Relaxed surfaces of Pr6OsTe2 (P-62m)

Miller indices refer to the conventional cell with roughly a = 8.7 Å, c = 4.1 Å. A slab's termination, or an adsorbate's site, needn't be the most stable one. Unless it was free, the lattice is the bulk crystal's, which may come from another functional.

A (11-20) slab (2 Os, 12 Pr and 4 Te atoms), relaxed in RPBE with the first 9 atoms held:
18
Lattice="4.1427 0 0 0 15.3096 0 0 0 23.1465" pbc="T T F"
Pr 2.071 0 6.543
Pr 0 3.029 7.12
Pr 0 12.281 7.12
Pr 0 7.655 7.975
Os 0 0 8.641
Te 2.071 5.103 8.641
Te 2.071 10.206 8.641
Pr 2.071 1.828 9.697
Pr 2.071 13.481 9.697
Pr 2.071 7.655 10.998
Pr 0 4.537 11.253
Pr 0 10.773 11.253
Pr 0 0 12.277
Te 2.071 2.549 12.99
Os 0 7.655 13.044
Te 2.071 12.761 12.99
Pr 2.071 5.837 14.154
Pr 2.071 9.472 14.154

A (11-20) slab with H added as an adsorbate (1 H, 4 Os, 24 Pr and 8 Te atoms), relaxed in RPBE with the first 18 atoms held:
37
Lattice="8.2855 0 0 0 15.3096 0 0 0 23.1465" pbc="T T F"
Pr 2.071 0 6.543
Pr 6.214 0 6.543
Pr 0 3.029 7.12
Pr 4.143 3.029 7.12
Pr 0 12.281 7.12
Pr 4.143 12.281 7.12
Pr 0 7.655 7.975
Pr 4.143 7.655 7.975
Os 0 0 8.641
Os 4.143 0 8.641
Te 2.071 5.103 8.641
Te 6.214 5.103 8.641
Te 2.071 10.206 8.641
Te 6.214 10.206 8.641
Pr 2.071 1.828 9.697
Pr 6.214 1.828 9.697
Pr 2.071 13.481 9.697
Pr 6.214 13.481 9.697
Pr 2.006 7.656 11.015
Pr 6.279 7.656 11.015
Pr 0 4.486 11.221
Pr 4.143 4.544 11.222
Pr 4.143 10.751 11.244
Pr 0 10.788 11.263
Pr 0 0.027 12.27
Pr 4.143 0.02 12.271
Te 2.082 2.569 12.994
Te 6.203 2.569 12.994
Os 4.143 7.748 13.007
Te 2.076 12.785 12.987
Te 6.209 12.785 12.987
Os 0 7.839 13.283
Pr 2.122 5.854 14.097
Pr 6.163 5.854 14.097
Pr 2.124 9.547 14.21
Pr 6.161 9.547 14.21
H 0 6.961 14.78
